Relaxed point defects in Ca3S2As2Ga2 (R-3m)

Each is one defect in a periodic cell, named by the atoms that it adds and removes. Nearby atoms may have rearranged, and its site needn't be the most stable one. Unless it was free, the lattice is the bulk crystal's, which may come from another functional.

One S vacancy (As14Ca21Ga14S13), relaxed in r2SCAN:
62
Lattice="10.0057 -3.4661 0 -28.0158 0 0 -12.0068 2.3107 -14.9067" pbc="T T T"
Ca -26.015 -1.155 -14.903
Ca -18.01 -1.154 -14.905
Ca -14.008 -1.152 -14.905
Ca -10.007 -1.155 -14.905
Ca -32.017 2.309 -14.904
S -34.018 1.152 -13.254
S -30.019 1.152 -13.255
S -26.013 1.158 -13.254
S -22.014 1.158 -13.255
S -18.006 1.155 -13.256
S -10.009 1.154 -13.254
Ca -32.018 -0.008 -11.615
Ca -28.018 -0.001 -11.613
Ca -24.014 0.003 -11.615
Ca -20.011 0.001 -11.615
Ca -16.003 0.004 -11.615
Ca -12.012 0.004 -11.615
Ca -8.002 0.001 -11.614
As -26.014 -1.157 -9.687
As -22.013 -1.16 -9.696
As -18.008 -1.155 -9.695
As -14.007 -1.155 -9.691
As -10.008 -1.155 -9.695
As -6.003 -1.158 -9.691
As -2.002 -1.157 -9.69
Ga -34.019 1.154 -8.672
Ga -30.016 1.156 -8.675
Ga -26.015 1.157 -8.672
Ga -22.014 1.154 -8.675
Ga -18.013 1.158 -8.675
Ga -14.009 1.156 -8.672
Ga -10.009 1.156 -8.672
Ga -20.01 -2.31 -6.239
Ga -16.008 -2.311 -6.238
Ga -12.005 -2.311 -6.24
Ga -8.003 -2.312 -6.24
Ga -4.001 -2.311 -6.239
Ga 0.001 -2.312 -6.238
Ga 4.004 -2.311 -6.238
As -28.016 0.001 -5.221
As -24.014 0.002 -5.22
As -20.011 0.002 -5.22
As -16.009 0 -5.221
As -12.007 0.001 -5.22
As -8.004 0 -5.221
As -4.002 0.002 -5.219
Ca -22.011 -1.153 -3.294
Ca -18.011 -1.156 -3.295
Ca -14.01 -1.156 -3.294
Ca -10.005 -1.156 -3.294
Ca -6.004 -1.156 -3.294
Ca -2.001 -1.157 -3.293
Ca 2.003 -1.158 -3.295
S -8.005 -2.31 -1.65
S -20.011 -2.312 -1.647
S -16.014 -2.314 -1.645
S -12.007 -2.304 -1.644
S -4.003 -2.311 -1.648
S 0.001 -2.309 -1.647
S 4.008 -2.311 -1.645
Ca -4 -0.002 0.001
Ca -0.001 -0.001 0.001
